Relaxed structures from a DFT study of NEt3 adsorbed on bare θ-TaN(0001), ending in Ta

They can include metastable forms and reference structures, such as a clean host or a free molecule. Learned potentials proposed many of the starting structures, and made any amorphous part.

A slab (C6H15N37Ta48), relaxed in r2SCAN+rVV10 with the first 36 atoms held:
106
Lattice="10.1499 0 0 -5.0749 8.79 0 0 0 30" pbc="T T F"
Ta 0 0 5
Ta 5.075 0 5
Ta 2.537 1.465 5
Ta 7.612 1.465 5
Ta 0 2.93 5
Ta 5.075 2.93 5
Ta -2.537 4.395 5
Ta 2.537 4.395 5
Ta 0 5.86 5
Ta 5.075 5.86 5
Ta -2.537 7.325 5
Ta 2.537 7.325 5
N 3.383 0 6.44
N 8.458 0 6.44
N 0.846 1.465 6.44
N 5.921 1.465 6.44
N -1.692 2.93 6.44
N 3.383 2.93 6.44
N 0.846 4.395 6.44
N 5.921 4.395 6.44
N -1.692 5.86 6.44
N 3.383 5.86 6.44
N -4.229 7.325 6.44
N 0.846 7.325 6.44
Ta 0 0 7.88
Ta 5.075 0 7.88
Ta 2.537 1.465 7.88
Ta 7.612 1.465 7.88
Ta 0 2.93 7.88
Ta 5.075 2.93 7.88
Ta -2.537 4.395 7.88
Ta 2.537 4.395 7.88
Ta 0 5.86 7.88
Ta 5.075 5.86 7.88
Ta -2.537 7.325 7.88
Ta 2.537 7.325 7.88
N 8.457 0.001 9.321
N 0.844 1.466 9.322
N 5.921 1.465 9.321
N -1.692 2.932 9.327
N 3.383 2.929 9.321
N 0.844 4.393 9.322
N 5.924 4.394 9.325
N -1.694 5.856 9.325
N 3.383 5.859 9.321
N -4.229 7.324 9.321
N 0.845 7.324 9.321
N -1.693 8.788 9.321
Ta -0.001 0.002 10.766
Ta 2.537 1.465 10.765
Ta 7.611 1.469 10.771
Ta -0.001 2.933 10.774
Ta 5.079 2.929 10.768
Ta -2.538 4.394 10.787
Ta 2.538 4.394 10.765
Ta -0.002 5.856 10.767
Ta 5.078 5.861 10.768
Ta -2.54 7.322 10.768
Ta 2.537 7.325 10.764
Ta -0.002 8.788 10.763
N 8.452 0.001 12.172
N 0.844 1.469 12.18
N 5.916 1.458 12.173
N -1.69 2.937 12.202
N 3.39 2.926 12.169
N 0.851 4.393 12.181
N 5.926 4.393 12.194
N -1.697 5.855 12.194
N 3.385 5.86 12.169
N -4.232 7.329 12.176
N 0.844 7.32 12.167
N -1.698 8.784 12.171
Ta 10.145 0 13.637
Ta 7.608 1.435 13.638
Ta 2.543 1.454 13.636
Ta 5.039 2.925 13.634
Ta 2.556 4.399 13.641
Ta 0.019 5.882 13.626
Ta 5.045 5.862 13.635
Ta -2.531 7.337 13.646
Ta 2.537 7.324 13.643
Ta -0.014 8.776 13.636
Ta 0.023 2.914 13.673
Ta -2.531 4.398 13.756
H 0.359 3.482 15.741
H 7.405 2.17 15.937
H -2.226 6.947 16.004
H 5.87 3.029 16.158
N 7.564 4.253 16.218
H 5.778 5.343 16.205
H -0.726 2.224 16.498
C 6.9 2.95 16.529
C -0.286 3.211 16.616
H -0.807 5.28 16.606
C 6.693 5.329 16.809
C -1.262 4.332 16.904
C -2.837 6.707 16.892
H -3.624 7.456 16.972
H 0.457 3.155 17.416
H -2.161 6.814 17.743
H 6.404 5.02 17.82
H 6.331 1.523 17.988
C 6.875 2.469 17.975
H -1.448 4.388 17.984
H 7.876 2.28 18.365
H 6.36 3.155 18.647

A slab (C6H15N37Ta48), relaxed in r2SCAN+rVV10 with the first 36 atoms held:
106
Lattice="10.1499 0 0 -5.0749 8.79 0 0 0 30" pbc="T T F"
Ta 0 0 5
Ta 5.075 0 5
Ta 2.537 1.465 5
Ta 7.612 1.465 5
Ta 0 2.93 5
Ta 5.075 2.93 5
Ta -2.537 4.395 5
Ta 2.537 4.395 5
Ta 0 5.86 5
Ta 5.075 5.86 5
Ta -2.537 7.325 5
Ta 2.537 7.325 5
N 3.383 0 6.44
N 8.458 0 6.44
N 0.846 1.465 6.44
N 5.921 1.465 6.44
N -1.692 2.93 6.44
N 3.383 2.93 6.44
N 0.846 4.395 6.44
N 5.921 4.395 6.44
N -1.692 5.86 6.44
N 3.383 5.86 6.44
N -4.229 7.325 6.44
N 0.846 7.325 6.44
Ta 0 0 7.88
Ta 5.075 0 7.88
Ta 2.537 1.465 7.88
Ta 7.612 1.465 7.88
Ta 0 2.93 7.88
Ta 5.075 2.93 7.88
Ta -2.537 4.395 7.88
Ta 2.537 4.395 7.88
Ta 0 5.86 7.88
Ta 5.075 5.86 7.88
Ta -2.537 7.325 7.88
Ta 2.537 7.325 7.88
N 3.382 0 9.321
N 8.459 -0.001 9.321
N 0.843 1.467 9.326
N 5.92 1.465 9.32
N -1.688 2.93 9.324
N 3.381 2.931 9.323
N 0.845 4.391 9.327
N 5.921 4.394 9.32
N -1.692 5.859 9.321
N 3.381 5.857 9.321
N -4.23 7.326 9.321
N 0.845 7.324 9.32
Ta -0.002 0.002 10.771
Ta 5.075 0 10.763
Ta 2.534 1.469 10.771
Ta 7.616 1.465 10.765
Ta 0.002 2.928 10.788
Ta 5.075 2.932 10.765
Ta -2.534 4.396 10.767
Ta 2.535 4.391 10.775
Ta 0 5.857 10.77
Ta 5.074 5.86 10.764
Ta -2.538 7.326 10.765
Ta 2.537 7.323 10.764
N 3.38 0.002 12.169
N 0.841 1.464 12.2
N 5.923 1.464 12.166
N -1.685 2.929 12.189
N 3.386 2.93 12.184
N 0.845 4.387 12.204
N 5.925 4.395 12.169
N -1.694 5.861 12.173
N 3.381 5.854 12.177
N 0.843 7.324 12.169
N 5.916 7.326 12.174
N 3.38 8.785 12.172
Ta 5.077 0.003 13.641
Ta 2.567 1.431 13.632
Ta 7.59 1.464 13.625
Ta 5.097 2.918 13.638
Ta 7.594 4.395 13.636
Ta -0.013 5.883 13.636
Ta 5.078 5.86 13.631
Ta -2.545 7.328 13.641
Ta 2.529 7.327 13.627
Ta 2.559 4.419 13.681
Ta 5.082 8.764 13.659
Ta -0.015 2.934 13.757
H 2.427 3.491 15.577
H 9.549 0.433 15.852
H 2.541 5.24 16.139
N 0.022 2.984 16.297
H -1.818 3.966 16.314
H 0.213 5.066 16.319
H 1.678 1.701 16.414
H 8.217 2.221 16.369
C 2.202 4.232 16.404
C -0.046 0.506 16.811
C -1.39 3.073 16.784
C 0.734 4.209 16.763
C 0.712 1.808 16.914
H -4.441 8.448 16.886
H 2.858 3.858 17.192
H 9.323 0.402 17.568
H 0.633 4.282 17.852
H 0.919 2.037 17.969
C -1.615 3.139 18.29
H 7.458 3.096 18.461
H -1.254 4.067 18.734
H -1.165 2.301 18.824

A slab (C6H15N37Ta48), relaxed in r2SCAN+rVV10 with the first 36 atoms held:
106
Lattice="10.1499 0 0 -5.0749 8.79 0 0 0 30" pbc="T T F"
Ta 0 0 5
Ta 5.075 0 5
Ta 2.537 1.465 5
Ta 7.612 1.465 5
Ta 0 2.93 5
Ta 5.075 2.93 5
Ta -2.537 4.395 5
Ta 2.537 4.395 5
Ta 0 5.86 5
Ta 5.075 5.86 5
Ta -2.537 7.325 5
Ta 2.537 7.325 5
N 3.383 0 6.44
N 8.458 0 6.44
N 0.846 1.465 6.44
N 5.921 1.465 6.44
N -1.692 2.93 6.44
N 3.383 2.93 6.44
N 0.846 4.395 6.44
N 5.921 4.395 6.44
N -1.692 5.86 6.44
N 3.383 5.86 6.44
N -4.229 7.325 6.44
N 0.846 7.325 6.44
Ta 0 0 7.88
Ta 5.075 0 7.88
Ta 2.537 1.465 7.88
Ta 7.612 1.465 7.88
Ta 0 2.93 7.88
Ta 5.075 2.93 7.88
Ta -2.537 4.395 7.88
Ta 2.537 4.395 7.88
Ta 0 5.86 7.88
Ta 5.075 5.86 7.88
Ta -2.537 7.325 7.88
Ta 2.537 7.325 7.88
N 8.457 0.001 9.321
N 0.845 1.465 9.322
N 5.92 1.464 9.322
N 3.382 2.928 9.321
N 8.455 2.933 9.325
N 0.845 4.394 9.32
N 5.924 4.394 9.325
N -1.694 5.857 9.326
N 3.384 5.859 9.321
N -4.228 7.324 9.322
N 0.845 7.325 9.321
N -1.693 8.787 9.323
Ta -0.001 0.002 10.765
Ta 2.537 1.463 10.766
Ta 7.608 1.468 10.77
Ta -0.001 2.934 10.768
Ta 5.077 2.929 10.769
Ta 2.541 4.394 10.764
Ta 7.61 4.396 10.785
Ta 0 5.858 10.768
Ta 5.081 5.86 10.769
Ta -2.539 7.32 10.774
Ta 2.538 7.327 10.764
Ta -0.001 8.787 10.767
N 8.451 0.006 12.174
N 0.843 1.47 12.17
N 5.916 1.459 12.178
N -1.699 2.942 12.197
N 3.383 2.923 12.172
N 0.856 4.393 12.172
N 5.925 4.39 12.194
N -1.689 5.848 12.196
N 3.39 5.859 12.172
N 0.848 7.321 12.17
N 5.914 7.33 12.179
N -1.697 8.78 12.182
Ta 10.127 0.023 13.637
Ta 2.528 1.453 13.645
Ta 7.613 1.46 13.646
Ta 0.02 2.921 13.632
Ta 5.046 2.916 13.636
Ta 2.556 4.39 13.641
Ta 0.045 5.87 13.632
Ta 5.031 5.864 13.627
Ta 2.544 7.33 13.64
Ta -0.011 8.777 13.643
Ta -2.528 7.343 13.655
Ta -2.518 4.381 13.754
H -3.539 6.152 15.167
H 7.937 1.894 16.069
N -2.472 4.578 16.174
H -0.537 5.366 16.185
C -3.058 5.942 16.217
H 5.884 3.523 16.337
H -2.242 6.668 16.304
H -0.627 3.653 16.539
C -1.099 4.614 16.755
C 6.825 3.577 16.891
C 7.452 2.206 17.007
H 5.7 7.306 17.046
H 5.098 5.65 17.052
H 6.683 1.473 17.246
C 5.986 6.265 17.204
H 8.23 2.161 17.772
H 6.593 3.95 17.893
C -1.016 4.947 18.236
H 6.331 6.152 18.234
H 0.035 4.966 18.526
H -1.433 5.933 18.454
H -1.522 4.21 18.861

A slab (C6H15N37Ta48), relaxed in r2SCAN+rVV10 with the first 36 atoms held:
106
Lattice="10.1499 0 0 -5.0749 8.79 0 0 0 30" pbc="T T F"
Ta 0 0 5
Ta 5.075 0 5
Ta 2.537 1.465 5
Ta 7.612 1.465 5
Ta 0 2.93 5
Ta 5.075 2.93 5
Ta -2.537 4.395 5
Ta 2.537 4.395 5
Ta 0 5.86 5
Ta 5.075 5.86 5
Ta -2.537 7.325 5
Ta 2.537 7.325 5
N 3.383 0 6.44
N 8.458 0 6.44
N 0.846 1.465 6.44
N 5.921 1.465 6.44
N -1.692 2.93 6.44
N 3.383 2.93 6.44
N 0.846 4.395 6.44
N 5.921 4.395 6.44
N -1.692 5.86 6.44
N 3.383 5.86 6.44
N -4.229 7.325 6.44
N 0.846 7.325 6.44
Ta 0 0 7.88
Ta 5.075 0 7.88
Ta 2.537 1.465 7.88
Ta 7.612 1.465 7.88
Ta 0 2.93 7.88
Ta 5.075 2.93 7.88
Ta -2.537 4.395 7.88
Ta 2.537 4.395 7.88
Ta 0 5.86 7.88
Ta 5.075 5.86 7.88
Ta -2.537 7.325 7.88
Ta 2.537 7.325 7.88
N 8.458 -0.001 9.32
N 0.845 1.465 9.321
N 5.92 1.464 9.322
N -1.693 2.931 9.322
N 3.383 2.929 9.322
N 0.844 4.396 9.322
N 5.922 4.394 9.322
N -1.692 5.859 9.325
N 3.383 5.859 9.321
N -4.228 7.324 9.322
N 0.844 7.323 9.322
N -1.693 8.787 9.322
Ta 0.001 0.001 10.766
Ta 2.537 1.465 10.768
Ta 7.611 1.465 10.766
Ta -0.001 2.933 10.768
Ta 5.075 2.929 10.768
Ta -2.538 4.395 10.774
Ta 2.538 4.396 10.768
Ta -0.002 5.859 10.774
Ta 5.078 5.86 10.768
Ta -2.537 7.323 10.774
Ta 2.537 7.324 10.766
Ta -0.002 8.787 10.768
N 3.381 0.003 12.183
N 0.841 1.468 12.175
N 5.916 1.459 12.174
N 3.382 2.928 12.175
N 8.456 2.927 12.182
N 0.849 4.393 12.184
N 5.918 4.39 12.184
N -1.692 5.859 12.191
N 3.388 5.857 12.175
N 0.848 7.323 12.182
N 5.919 7.326 12.182
N 3.382 8.789 12.172
Ta 5.082 0.014 13.64
Ta 2.537 1.471 13.645
Ta 7.618 1.452 13.64
Ta 0.008 2.914 13.642
Ta 5.064 2.928 13.645
Ta 2.542 4.385 13.645
Ta 5.057 5.859 13.641
Ta 2.545 7.332 13.64
Ta 5.06 8.788 13.64
Ta 7.606 4.378 13.669
Ta 0.021 5.86 13.671
Ta -2.553 7.34 13.67
H -1.822 4.393 15.712
H -0.379 6.494 15.699
H -2.898 6.692 15.705
C -2.136 4.545 16.812
H 0.25 5.221 16.83
C -0.338 6.135 16.797
C -2.611 6.898 16.805
H -2.113 7.865 16.845
H 6.929 4.493 16.859
H 8.219 2.457 17.203
N -1.693 5.861 17.195
H 1.376 7.351 17.175
H 5.631 7.773 17.189
H -0.427 3.339 17.418
H 5.636 6.03 17.41
H -0.136 8.214 17.413
C -1.507 3.394 17.568
C -3.924 6.936 17.558
C 0.357 7.25 17.551
H -1.711 3.489 18.635
H 0.389 7.019 18.617
H -3.741 7.07 18.625

A slab (C6H15N37Ta48), relaxed in rev-vdW-DF2 with the first 36 atoms held:
106
Lattice="10.1844 0 0 -5.0922 8.8199 0 0 0 30.102" pbc="T T F"
Ta 0 0 5.017
Ta 5.092 0 5.017
Ta 2.546 1.47 5.017
Ta 7.638 1.47 5.017
Ta 0 2.94 5.017
Ta 5.092 2.94 5.017
Ta -2.546 4.41 5.017
Ta 2.546 4.41 5.017
Ta 0 5.88 5.017
Ta 5.092 5.88 5.017
Ta -2.546 7.35 5.017
Ta 2.546 7.35 5.017
N 3.394 0 6.462
N 8.487 0 6.462
N 0.849 1.47 6.462
N 5.941 1.47 6.462
N -1.698 2.94 6.462
N 3.395 2.94 6.462
N 0.849 4.41 6.462
N 5.941 4.41 6.462
N -1.698 5.88 6.462
N 3.394 5.88 6.462
N -4.243 7.35 6.462
N 0.849 7.35 6.462
Ta 0 0 7.907
Ta 5.092 0 7.907
Ta 2.546 1.47 7.907
Ta 7.638 1.47 7.907
Ta 0 2.94 7.907
Ta 5.092 2.94 7.907
Ta -2.546 4.41 7.907
Ta 2.546 4.41 7.907
Ta 0 5.88 7.907
Ta 5.092 5.88 7.907
Ta -2.546 7.35 7.907
Ta 2.546 7.35 7.907
N 8.486 0.001 9.353
N 0.849 1.47 9.354
N 5.94 1.469 9.354
N -1.7 2.943 9.357
N 3.394 2.939 9.353
N 0.848 4.41 9.352
N 5.944 4.409 9.357
N -1.699 5.878 9.359
N 3.396 5.88 9.353
N -4.242 7.349 9.354
N 0.848 7.35 9.353
N -1.699 8.817 9.355
Ta 0 0.002 10.802
Ta 2.546 1.468 10.803
Ta 7.635 1.473 10.804
Ta -0.001 2.943 10.803
Ta 5.094 2.94 10.805
Ta -2.548 4.411 10.82
Ta 2.549 4.409 10.8
Ta 0 5.879 10.804
Ta 5.098 5.88 10.805
Ta -2.548 7.345 10.812
Ta 2.547 7.352 10.801
Ta -0.001 8.819 10.804
N 8.481 0.006 12.214
N 0.847 1.473 12.212
N 5.938 1.467 12.219
N 3.394 2.934 12.215
N -1.704 2.953 12.235
N 0.857 4.407 12.212
N 5.948 4.407 12.238
N -1.698 5.869 12.24
N 3.4 5.878 12.211
N 0.851 7.349 12.213
N 5.935 7.353 12.224
N -1.702 8.809 12.225
Ta 10.159 0.019 13.681
Ta 2.538 1.46 13.687
Ta 7.641 1.474 13.681
Ta 0.018 2.931 13.674
Ta 5.069 2.932 13.679
Ta 2.561 4.402 13.684
Ta 0.043 5.887 13.672
Ta 5.045 5.884 13.669
Ta -2.544 7.367 13.706
Ta 2.551 7.359 13.686
Ta -0.004 8.812 13.686
Ta -2.523 4.4 13.79
H -3.581 6.396 15.347
H -0.445 5.367 16.144
H 7.62 2.02 16.24
N -2.461 4.783 16.239
H -2.019 6.847 16.191
C -2.917 6.207 16.283
H 5.838 3.897 16.465
H -0.704 3.677 16.567
C -1.067 4.696 16.772
C 6.795 3.889 17.013
C 7.29 2.466 17.195
H -3.97 7.784 17.243
H 5.403 6.22 17.439
C -3.799 6.712 17.421
H 6.464 1.848 17.577
H 8.133 2.39 17.897
H 6.608 4.327 18.007
C -0.861 5.069 18.236
H -1.091 6.127 18.428
H -3.319 6.596 18.403
H 0.2 4.916 18.483
H -1.458 4.45 18.921

A slab (C6H15N37Ta48), relaxed in vdW-DF2 with the first 36 atoms held:
106
Lattice="10.427 0 0 -5.2135 9.03 0 0 0 30.819" pbc="T T F"
Ta 0 0 5.137
Ta 5.214 0 5.137
Ta 2.606 1.505 5.137
Ta 7.82 1.505 5.137
Ta 0 3.01 5.137
Ta 5.214 3.01 5.137
Ta -2.606 4.515 5.137
Ta 2.606 4.515 5.137
Ta 0 6.02 5.137
Ta 5.213 6.02 5.137
Ta -2.606 7.525 5.137
Ta 2.606 7.525 5.137
N 3.475 0 6.616
N 8.689 0 6.616
N 0.869 1.505 6.616
N 6.083 1.505 6.616
N -1.738 3.01 6.616
N 3.475 3.01 6.616
N 0.869 4.515 6.616
N 6.083 4.515 6.616
N -1.738 6.02 6.616
N 3.475 6.02 6.616
N -4.345 7.525 6.616
N 0.869 7.525 6.616
Ta 0 0 8.095
Ta 5.214 0 8.095
Ta 2.606 1.505 8.095
Ta 7.82 1.505 8.095
Ta 0 3.01 8.095
Ta 5.214 3.01 8.095
Ta -2.606 4.515 8.095
Ta 2.606 4.515 8.095
Ta 0 6.02 8.095
Ta 5.213 6.02 8.095
Ta -2.606 7.525 8.095
Ta 2.606 7.525 8.095
N 8.689 0 9.575
N 0.868 1.504 9.575
N 6.082 1.505 9.576
N 3.475 3.01 9.576
N 8.687 3.012 9.58
N 0.868 4.514 9.575
N 6.085 4.514 9.58
N -1.74 6.016 9.58
N 3.476 6.019 9.576
N -4.345 7.523 9.575
N 0.868 7.524 9.576
N -1.738 9.029 9.576
Ta 0 0.001 11.059
Ta 5.213 -0.001 11.061
Ta 2.607 1.505 11.06
Ta 7.819 1.507 11.063
Ta -0.001 3.013 11.063
Ta 5.216 3.01 11.064
Ta -2.608 4.515 11.083
Ta 2.608 4.515 11.061
Ta -0.001 6.018 11.064
Ta 5.217 6.02 11.064
Ta -2.608 7.522 11.063
Ta 2.607 7.525 11.06
N 8.686 0.002 12.497
N 0.868 1.506 12.495
N 6.082 1.501 12.5
N 3.476 3.007 12.496
N 8.684 3.015 12.519
N 0.871 4.513 12.499
N 6.088 4.513 12.521
N -1.741 6.013 12.519
N 3.48 6.019 12.496
N 0.868 7.522 12.497
N 6.08 7.527 12.497
N -1.74 9.025 12.495
Ta 10.425 0.001 14.014
Ta 2.602 1.5 14.019
Ta 7.827 1.489 14.015
Ta 0.013 2.995 14.008
Ta 5.188 3.003 14.011
Ta 2.61 4.51 14.022
Ta 0.013 6.035 14.011
Ta 5.183 6.022 14.012
Ta -2.597 7.546 14.008
Ta 2.609 7.523 14.017
Ta -0.004 9.024 14.02
Ta 7.821 4.502 14.131
H 8.104 1.86 16.594
H 6.086 5.846 16.578
H -0.834 5.571 16.94
H -2.839 6.708 16.898
N 7.73 4.614 17.005
H 6.044 3.368 17.081
H -0.753 3.829 17.067
C 6.954 5.888 17.247
C -1.263 4.71 17.46
C 7.728 2.105 17.592
C 6.992 3.448 17.621
H 7.036 1.314 17.889
H 8.585 2.082 18.268
H 5.925 7.202 18.584
H 6.746 3.673 18.664
C 6.41 6.224 18.655
C -0.963 4.835 18.971
H 5.653 5.512 18.986
H 0.11 4.687 19.115
H -1.213 5.821 19.361
H -3.243 6.289 19.417
H -1.485 4.085 19.568
